Relaxed structures from a DFT study of SiHCl3 adsorbed on amorphous InGaZnO4 with 6.9 OH per nm²

They can include metastable forms and reference structures, such as a clean host or a free molecule. Learned potentials proposed many of the starting structures, and made any amorphous part.

A slab (Cl3Ga12H15In12O55SiZn12), relaxed in r2SCAN+rVV10 with the first 49 atoms held:
110
Lattice="10.829 0 0 0.3179 10.7511 0 0 0 33" pbc="T T F"
H 6.159 1.301 5.038
H 9.985 6.903 5
O 6.706 1.677 5.732
H 1.831 8.44 5.737
O 10.09 6.826 5.95
H 6.772 5.285 6.134
O 8.868 9.608 6.05
O 2.513 8.651 6.381
H 3.297 10.146 6.561
Zn 3.717 7.121 6.902
Zn 6.086 3.032 7.03
O 6.423 4.947 6.963
O 2.601 5.678 7.016
In 7.698 0.346 7.124
Zn 0.766 6.134 7.088
Ga 9.493 8.29 7.071
O 3.888 10.652 7.162
O 5.386 7.717 7.442
O 4.489 2.702 8.114
O 0.259 7.92 8.051
O 1.716 3.176 8.243
Zn 1.709 9.127 8.236
Ga 4.83 9.322 8.173
O 7.258 2.042 8.269
In 2.622 1.39 8.402
H 9.552 5.044 8.396
O 10.501 5.272 8.447
O 8.415 7.617 8.45
O 6.345 10.305 8.376
In 3.377 4.463 8.578
In 6.727 6.307 8.645
O 9.246 10.389 8.787
O 0.994 0.127 8.881
O 3.435 8.629 9.243
In 5.629 1.426 9.6
O 8.09 4.944 9.619
O 4.987 5.459 9.582
Ga 10.218 0.599 9.681
O 9.913 2.411 9.734
Zn 8.079 2.971 9.749
In 10.23 7.105 9.838
In 7.68 9.351 9.783
In 0.573 3.853 9.89
O 3.678 0.929 10.12
O 2.184 5.177 10.183
Zn 4.381 7.154 10.381
O 6.287 7.765 10.385
O 6.467 2.804 10.964
Zn 2.419 8.977 10.968
O 6.636 0.12 10.95
O 0.594 8.403 11.038
O 1.547 2.349 11.206
O 10.386 5.509 11.198
Zn 5.686 4.583 11.276
O 8.798 8.302 11.29
Ga 8.665 4.956 11.449
O 10.029 0.337 11.518
Ga 2.93 1.238 11.858
O 3.343 7.377 11.939
Ga 10.173 9.336 12.065
O 8.884 3.248 12.19
O 7.135 5.686 12.156
Ga 7.174 7.538 12.155
In 2.359 5.441 12.266
O 2.973 10.155 12.345
In 10.739 2.187 12.498
In 6.549 1.302 12.579
O 4.26 4.589 12.637
O 4.433 1.67 12.907
H 0.725 7.305 12.959
O 6.016 8.745 13.029
Zn 4.146 8.669 13.149
O 1.019 4.138 13.489
O 1.201 6.737 13.583
O 1.544 1.343 13.688
Ga 4.742 3.27 13.794
O 8.213 7.753 13.844
O 10.634 9.601 13.813
Zn 1.71 10.207 13.848
O 7.496 0.105 13.999
O 6.595 2.963 14.012
Ga 8.391 3.404 14.015
O 9.143 5.03 14.308
Ga 7.165 9.198 14.404
O 9.745 2.189 14.499
Ga 10.966 5.507 14.58
Zn 9.247 0.343 14.728
H 4.061 9.11 14.805
In 1.485 2.788 15.11
Ga 8.424 6.53 15.208
O 3.62 3.263 15.307
Cl 4.091 6.654 15.498
O 1.875 9.165 15.457
Zn 10.841 8.587 15.624
O 10.183 6.858 15.742
H 3.709 4.079 15.822
O 0.943 4.563 16.064
Si 3.221 8.522 16.076
O 7.159 5.768 16.209
O 7.215 8.856 16.179
O 10.235 10.337 16.425
H 6.579 6.437 16.584
H 0.361 0.697 16.694
H 6.513 9.252 16.708
O 1.147 1.319 16.76
H 0.619 4.772 16.945
H 1.909 0.749 16.956
H 9.546 10.245 17.092
Cl 4.312 9.955 17.219
Cl 2.254 7.644 17.782

A slab (Cl3Ga12H15In12O55SiZn12), relaxed in r2SCAN+rVV10 with the first 49 atoms held:
110
Lattice="10.829 0 0 0.3179 10.7511 0 0 0 33" pbc="T T F"
H 6.159 1.301 5.038
H 9.985 6.903 5
O 6.706 1.677 5.732
H 1.831 8.44 5.737
O 10.09 6.826 5.95
H 6.772 5.285 6.134
O 8.868 9.608 6.05
O 2.513 8.651 6.381
H 3.297 10.146 6.561
Zn 3.717 7.121 6.902
Zn 6.086 3.032 7.03
O 6.423 4.947 6.963
O 2.601 5.678 7.016
In 7.698 0.346 7.124
Zn 0.766 6.134 7.088
Ga 9.493 8.29 7.071
O 3.888 10.652 7.162
O 5.386 7.717 7.442
O 4.489 2.702 8.114
O 0.259 7.92 8.051
O 1.716 3.176 8.243
Zn 1.709 9.127 8.236
Ga 4.83 9.322 8.173
O 7.258 2.042 8.269
In 2.622 1.39 8.402
H 9.552 5.044 8.396
O 10.501 5.272 8.447
O 8.415 7.617 8.45
O 6.345 10.305 8.376
In 3.377 4.463 8.578
In 6.727 6.307 8.645
O 9.246 10.389 8.787
O 0.994 0.127 8.881
O 3.435 8.629 9.243
In 5.629 1.426 9.6
O 8.09 4.944 9.619
O 4.987 5.459 9.582
Ga 10.218 0.599 9.681
O 9.913 2.411 9.734
Zn 8.079 2.971 9.749
In 10.23 7.105 9.838
In 7.68 9.351 9.783
In 0.573 3.853 9.89
O 3.678 0.929 10.12
O 2.184 5.177 10.183
Zn 4.381 7.154 10.381
O 6.287 7.765 10.385
O 6.467 2.804 10.964
Zn 2.419 8.977 10.968
O 0.567 8.505 10.879
O 6.594 0.079 10.969
O 1.54 2.365 11.117
O 10.392 5.539 11.213
Zn 5.66 4.565 11.293
Ga 8.671 4.974 11.437
O 8.767 8.324 11.438
O 9.961 0.354 11.521
Ga 2.902 1.194 11.865
O 3.308 7.307 11.912
Ga 7.121 7.54 12.082
Ga 10.276 9.347 12.068
O 8.908 3.314 12.231
O 7.175 5.715 12.217
In 2.305 5.409 12.28
O 3.06 10.099 12.326
In 10.76 2.192 12.458
In 6.549 1.269 12.589
O 4.23 4.544 12.629
O 4.465 1.636 12.859
Zn 4.111 8.603 13.148
O 6.024 8.513 13.196
O 1.639 1.336 13.445
O 0.938 4.039 13.536
Ga 4.724 3.22 13.783
O 10.826 9.628 13.805
O 1.368 6.541 13.865
O 7.47 0.047 14.049
O 6.599 2.926 14.012
Ga 8.395 3.341 14.038
Zn 1.911 10.293 14.165
H 1.91 7.242 14.291
O 8.415 7.874 14.398
O 9.745 2.109 14.453
Ga 7.115 9.18 14.52
O 9.101 4.908 14.647
O 2.901 8.666 14.719
Zn 9.267 0.312 14.752
Ga 0.247 5.305 14.797
In 1.537 2.53 15.114
Zn 10.38 8.409 15.198
O 3.637 3.001 15.271
Cl 5.066 5.967 15.324
Ga 8.579 6.419 15.512
H 3.307 8.689 15.591
O 10.375 6.691 15.95
O 1.419 0.62 15.986
H 3.857 3.516 16.073
O 0.844 4.168 16.239
O 6.394 9.029 16.208
O 9.976 9.992 16.334
H 0.671 0.377 16.546
H 6.972 7.66 16.749
H 6.288 9.85 16.695
O 7.295 6.7 16.848
H 1.407 4.561 16.917
H 9.344 9.908 17.052
Si 5.843 5.687 17.257
Cl 7.064 4.012 17.395
Cl 4.001 4.535 17.909
H 5.542 6.629 18.343

A slab (Cl3Ga12H15In12O55SiZn12), relaxed in r2SCAN+rVV10 with the first 49 atoms held:
110
Lattice="10.829 0 0 0.3179 10.7511 0 0 0 33" pbc="T T F"
H 6.159 1.301 5.038
H 9.985 6.903 5
O 6.706 1.677 5.732
H 1.831 8.44 5.737
O 10.09 6.826 5.95
H 6.772 5.285 6.134
O 8.868 9.608 6.05
O 2.513 8.651 6.381
H 3.297 10.146 6.561
Zn 3.717 7.121 6.902
Zn 6.086 3.032 7.03
O 6.423 4.947 6.963
O 2.601 5.678 7.016
In 7.698 0.346 7.124
Zn 0.766 6.134 7.088
Ga 9.493 8.29 7.071
O 3.888 10.652 7.162
O 5.386 7.717 7.442
O 4.489 2.702 8.114
O 0.259 7.92 8.051
O 1.716 3.176 8.243
Zn 1.709 9.127 8.236
Ga 4.83 9.322 8.173
O 7.258 2.042 8.269
In 2.622 1.39 8.402
H 9.552 5.044 8.396
O 10.501 5.272 8.447
O 8.415 7.617 8.45
O 6.345 10.305 8.376
In 3.377 4.463 8.578
In 6.727 6.307 8.645
O 9.246 10.389 8.787
O 0.994 0.127 8.881
O 3.435 8.629 9.243
In 5.629 1.426 9.6
O 8.09 4.944 9.619
O 4.987 5.459 9.582
Ga 10.218 0.599 9.681
O 9.913 2.411 9.734
Zn 8.079 2.971 9.749
In 10.23 7.105 9.838
In 7.68 9.351 9.783
In 0.573 3.853 9.89
O 3.678 0.929 10.12
O 2.184 5.177 10.183
Zn 4.381 7.154 10.381
O 6.287 7.765 10.385
O 6.467 2.804 10.964
Zn 2.419 8.977 10.968
O 0.557 8.516 10.884
O 6.562 0.069 10.958
O 1.551 2.366 11.136
O 10.405 5.541 11.204
Zn 5.671 4.56 11.265
Ga 8.681 4.99 11.424
O 9.966 0.337 11.523
O 8.763 8.316 11.451
Ga 2.91 1.195 11.883
O 3.28 7.304 11.898
Ga 7.113 7.56 12.076
Ga 10.268 9.337 12.101
O 8.947 3.348 12.227
O 7.19 5.727 12.21
In 2.312 5.413 12.268
O 3.071 10.104 12.32
In 10.751 2.154 12.445
In 6.494 1.205 12.614
O 4.301 4.652 12.671
O 4.435 1.737 12.915
O 5.97 8.441 13.189
Zn 4.07 8.591 13.166
O 1.59 1.267 13.461
O 0.963 4.01 13.504
Ga 4.857 3.333 13.819
O 1.182 6.539 13.754
O 10.74 9.534 13.874
O 7.797 10.639 13.915
O 6.677 2.833 14.015
Ga 8.444 3.355 14.024
H 5.76 5.822 14.089
H 1.679 7.23 14.239
Zn 1.84 10.225 14.204
O 9.741 2.086 14.437
O 8.194 7.718 14.533
Ga 6.961 9.16 14.597
O 9.095 4.98 14.686
Ga 0.16 5.259 14.713
O 2.862 8.628 14.725
Zn 9.189 0.32 14.77
O 6.044 5.458 14.939
In 1.622 2.547 15.05
Zn 9.931 8.338 15.213
O 3.684 3.27 15.297
Ga 7.704 6.119 15.334
H 3.396 8.707 15.528
H 3.826 4.039 15.865
O 5.74 9.233 15.919
O 1.357 0.679 15.98
O 10.823 6.837 16.077
O 0.767 4.122 16.187
O 9.236 9.857 16.251
H 1.432 4.524 16.763
H 6.135 9.4 16.779
H 1.665 0.457 16.862
H 9.678 10.036 17.084
Cl 2.662 6.339 17.408
Cl 7.877 6.277 17.494
Si 0.653 6.88 17.539
Cl 0.687 8.787 18.3
H 10.883 5.987 18.53

A slab (Ga12H14In12O55Zn12), relaxed in r2SCAN+rVV10 with the first 49 atoms held:
105
Lattice="10.829 0 0 0.3179 10.7511 0 0 0 29" pbc="T T F"
H 6.159 1.301 5.038
H 9.985 6.903 5
O 6.706 1.677 5.732
H 1.831 8.44 5.737
O 10.09 6.826 5.95
H 6.772 5.285 6.134
O 8.868 9.608 6.05
O 2.513 8.651 6.381
H 3.297 10.146 6.561
Zn 3.717 7.121 6.902
Zn 6.086 3.032 7.03
O 6.423 4.947 6.963
O 2.601 5.678 7.016
In 7.698 0.346 7.124
Zn 0.766 6.134 7.088
Ga 9.493 8.29 7.071
O 3.888 10.652 7.162
O 5.386 7.717 7.442
O 4.489 2.702 8.114
O 0.259 7.92 8.051
O 1.716 3.176 8.243
Zn 1.709 9.127 8.236
Ga 4.83 9.322 8.173
O 7.258 2.042 8.269
In 2.622 1.39 8.402
H 9.552 5.044 8.396
O 10.501 5.272 8.447
O 8.415 7.617 8.45
O 6.345 10.305 8.376
In 3.377 4.463 8.578
In 6.727 6.307 8.645
O 9.246 10.389 8.787
O 0.994 0.127 8.881
O 3.435 8.629 9.243
In 5.629 1.426 9.6
O 8.09 4.944 9.619
O 4.987 5.459 9.582
Ga 10.218 0.599 9.681
O 9.913 2.411 9.734
Zn 8.079 2.971 9.749
In 10.23 7.105 9.838
In 7.68 9.351 9.783
In 0.573 3.853 9.89
O 3.678 0.929 10.12
O 2.184 5.177 10.183
Zn 4.381 7.154 10.381
O 6.287 7.765 10.385
O 6.467 2.804 10.964
Zn 2.419 8.977 10.968
O 0.566 8.499 10.89
O 6.613 0.102 10.961
O 1.55 2.387 11.222
O 10.35 5.566 11.234
Zn 5.686 4.587 11.277
Ga 8.622 4.982 11.436
O 8.77 8.317 11.366
O 9.991 0.356 11.526
Ga 2.93 1.22 11.842
O 3.279 7.293 11.908
Ga 10.226 9.335 12.059
O 8.934 3.328 12.214
O 7.121 5.71 12.184
Ga 7.104 7.57 12.203
In 2.377 5.38 12.255
O 3.008 10.169 12.273
In 10.762 2.153 12.534
H 11.017 6.461 12.541
In 6.546 1.263 12.595
O 4.288 4.604 12.679
O 4.441 1.665 12.898
O 5.793 8.598 13.13
O 0.838 6.582 13.282
Zn 3.893 8.481 13.352
O 1.085 4.041 13.577
O 1.605 1.354 13.679
Ga 4.765 3.246 13.783
O 10.737 9.594 13.807
O 7.42 0.026 14.046
O 6.605 2.933 14.021
Ga 8.396 3.362 14.019
O 8.105 7.802 13.971
Zn 1.918 10.275 13.953
O 9.682 2.078 14.434
Ga 6.943 9.175 14.466
O 9.1 4.953 14.566
Ga 10.965 5.302 14.638
Zn 9.241 0.199 14.658
Zn 0.784 8.061 14.79
O 2.575 8.702 14.754
In 1.601 2.685 15.221
O 3.73 3.208 15.349
Ga 8.616 6.637 15.305
O 10.443 6.855 15.646
H 3.876 3.956 15.94
O 1.023 4.492 16.149
O 6.461 9.052 16.203
H 6.029 9.838 16.546
O 10.284 10.586 16.504
O 7.447 6.399 16.63
H 10.762 0.472 16.677
O 1.139 1.37 16.761
H 6.945 7.215 16.769
H 0.587 4.595 17
H 1.894 0.866 17.08
H 9.709 10.594 17.274

A slab (Ga12H14In12O55Zn12), relaxed in r2SCAN+rVV10 with the first 49 atoms held:
105
Lattice="10.829 0 0 0.3179 10.7511 0 0 0 29" pbc="T T F"
H 6.159 1.301 5.038
H 9.985 6.903 5
O 6.706 1.677 5.732
H 1.831 8.44 5.737
O 10.09 6.826 5.95
H 6.772 5.285 6.134
O 8.868 9.608 6.05
O 2.513 8.651 6.381
H 3.297 10.146 6.561
Zn 3.717 7.121 6.902
Zn 6.086 3.032 7.03
O 6.423 4.947 6.963
O 2.601 5.678 7.016
In 7.698 0.346 7.124
Zn 0.766 6.134 7.088
Ga 9.493 8.29 7.071
O 3.888 10.652 7.162
O 5.386 7.717 7.442
O 4.489 2.702 8.114
O 0.259 7.92 8.051
O 1.716 3.176 8.243
Zn 1.709 9.127 8.236
Ga 4.83 9.322 8.173
O 7.258 2.042 8.269
In 2.622 1.39 8.402
H 9.552 5.044 8.396
O 10.501 5.272 8.447
O 8.415 7.617 8.45
O 6.345 10.305 8.376
In 3.377 4.463 8.578
In 6.727 6.307 8.645
O 9.246 10.389 8.787
O 0.994 0.127 8.881
O 3.435 8.629 9.243
In 5.629 1.426 9.6
O 8.09 4.944 9.619
O 4.987 5.459 9.582
Ga 10.218 0.599 9.681
O 9.913 2.411 9.734
Zn 8.079 2.971 9.749
In 10.23 7.105 9.838
In 7.68 9.351 9.783
In 0.573 3.853 9.89
O 3.678 0.929 10.12
O 2.184 5.177 10.183
Zn 4.381 7.154 10.381
O 6.287 7.765 10.385
O 6.467 2.804 10.964
Zn 2.419 8.977 10.968
O 0.573 8.49 10.884
O 6.596 0.092 10.957
O 1.552 2.387 11.147
Zn 5.482 4.424 11.198
O 10.398 5.524 11.2
Ga 8.681 4.96 11.445
O 8.793 8.355 11.386
O 10.005 0.338 11.523
Ga 2.876 1.192 11.881
O 3.295 7.316 11.889
Ga 7.148 7.687 12.091
Ga 10.303 9.338 12.095
O 8.897 3.279 12.195
In 2.267 5.434 12.281
O 3.012 10.118 12.318
O 7.347 5.842 12.425
In 10.755 2.174 12.459
In 6.46 1.208 12.623
O 4.235 4.599 12.634
O 4.41 1.702 12.894
Zn 4.06 8.616 13.147
O 5.955 8.615 13.123
O 1.591 1.294 13.485
O 0.883 4.046 13.571
Ga 4.753 3.294 13.806
O 1.326 6.549 13.791
O 10.732 9.526 13.875
O 7.409 0.004 14.025
O 6.597 2.906 13.991
Ga 8.419 3.221 14.018
O 8.214 7.801 14.193
Zn 1.812 10.239 14.204
H 1.821 7.249 14.258
O 9.729 2.001 14.441
Ga 7.671 6.059 14.407
O 9.01 4.845 14.597
Ga 6.989 9.186 14.582
O 2.927 8.708 14.743
Zn 9.221 0.221 14.788
Ga 0.166 5.371 14.836
In 1.507 2.559 15.091
O 6.108 5.716 15.233
Zn 10.016 8.185 15.197
O 3.618 3.223 15.287
H 3.463 8.799 15.54
H 5.749 6.545 15.58
H 3.676 4.013 15.838
O 1.223 0.667 16
O 10.491 6.641 16.006
O 5.862 8.884 15.969
O 0.947 4.197 16.231
O 9.143 9.699 16.19
H 6.251 9.148 16.807
H 1.574 0.444 16.866
H 0.457 4.249 17.056
H 9.468 9.841 17.081
